Relaxed point defects in Ru2Ge3 (P-4c2)

Each is one defect in a periodic cell, named by the atoms that it adds and removes. Nearby atoms may have rearranged, and its site needn't be the most stable one. Unless it was free, the lattice is the bulk crystal's, which may come from another functional.

One interstitial Br atom (BrGe48Ru32), relaxed in r2SCAN with the lattice free:
81
Lattice="11.5498 0.008 -0.0134 0.008 11.5758 0.0082 5.7601 -5.7774 9.2914" pbc="T T T"
Ru 2.862 2.911 0.093
Ge 4.917 0.865 0.202
Ru 8.65 2.923 0.201
Ru 2.913 8.712 0.17
Ru 8.625 8.654 0.164
Ge 1.324 4.872 0.583
Ge 7.106 4.892 0.576
Ge 10.13 6.641 0.584
Ge 4.387 6.704 0.596
Ge 7.207 10.701 0.713
Br 11.96 10.814 0.748
Ge 2.883 -0.395 1.131
Ge 9.727 0.886 1.14
Ru 5.724 2.913 1.254
Ru 11.487 2.926 1.277
Ru 11.514 8.523 1.273
Ru 5.792 8.681 1.256
Ge 1.953 7.424 2.149
Ge 3.765 4.103 2.151
Ge 9.546 4.199 2.157
Ge 7.687 7.433 2.203
Ru 5.699 -0.017 2.42
Ge 7.64 1.927 2.398
Ge 1.93 1.964 2.358
Ru 5.746 5.788 2.387
Ru 11.525 5.782 2.372
Ge 9.472 9.542 2.366
Ge 3.884 9.435 2.546
Ru 11.513 0.26 2.888
Ru 2.859 -0.002 3.525
Ru 8.606 -0.033 3.485
Ge 12.413 -1.957 3.596
Ge 4.779 1.887 3.621
Ge 6.711 -1.866 3.657
Ge 10.571 2.215 3.738
Ru 2.862 5.782 3.651
Ru 8.644 5.801 3.697
Ge 6.664 4.121 3.85
Ge 12.434 4.182 3.913
Ge 10.608 7.457 3.859
Ge 4.879 7.344 4.007
Ru 14.425 -2.873 4.748
Ru 14.382 2.884 4.739
Ru 8.653 -2.849 4.76
Ru 8.567 2.907 4.818
Ge 10.34 -0.805 5.018
Ge 12.656 0.949 5.036
Ge 4.52 -0.865 5.103
Ge 7.104 0.863 5.201
Ge 4.278 4.88 5.36
Ge 13.015 6.691 5.408
Ge 7.355 6.687 5.52
Ge 9.853 4.981 5.664
Ru 5.752 -2.891 5.925
Ru 11.556 -2.892 5.931
Ru 5.717 2.891 5.902
Ru 11.502 2.999 6.024
Ge 13.514 -1.463 6.565
Ge 15.283 1.555 6.644
Ge 9.529 1.62 6.728
Ge 7.727 -1.671 6.811
Ge 13.502 4.044 6.945
Ge 15.372 -3.992 6.964
Ge 9.526 -3.779 6.952
Ru 5.75 -0.002 7.025
Ru 11.511 0.034 7.028
Ge 7.656 3.958 7.049
Ru 5.75 5.78 7.024
Ru 11.578 5.829 7.202
Ge 16.174 3.857 8.116
Ru 8.792 5.854 8.107
Ge 12.623 -3.762 8.176
Ru 14.393 0 8.235
Ge 16.322 -1.804 8.345
Ru 8.623 0.023 8.264
Ge 12.504 1.808 8.342
Ge 10.655 3.861 8.334
Ru 14.441 5.81 8.328
Ge 6.633 -3.981 8.418
Ge 10.565 -1.729 8.383
Ge 6.702 1.785 8.39
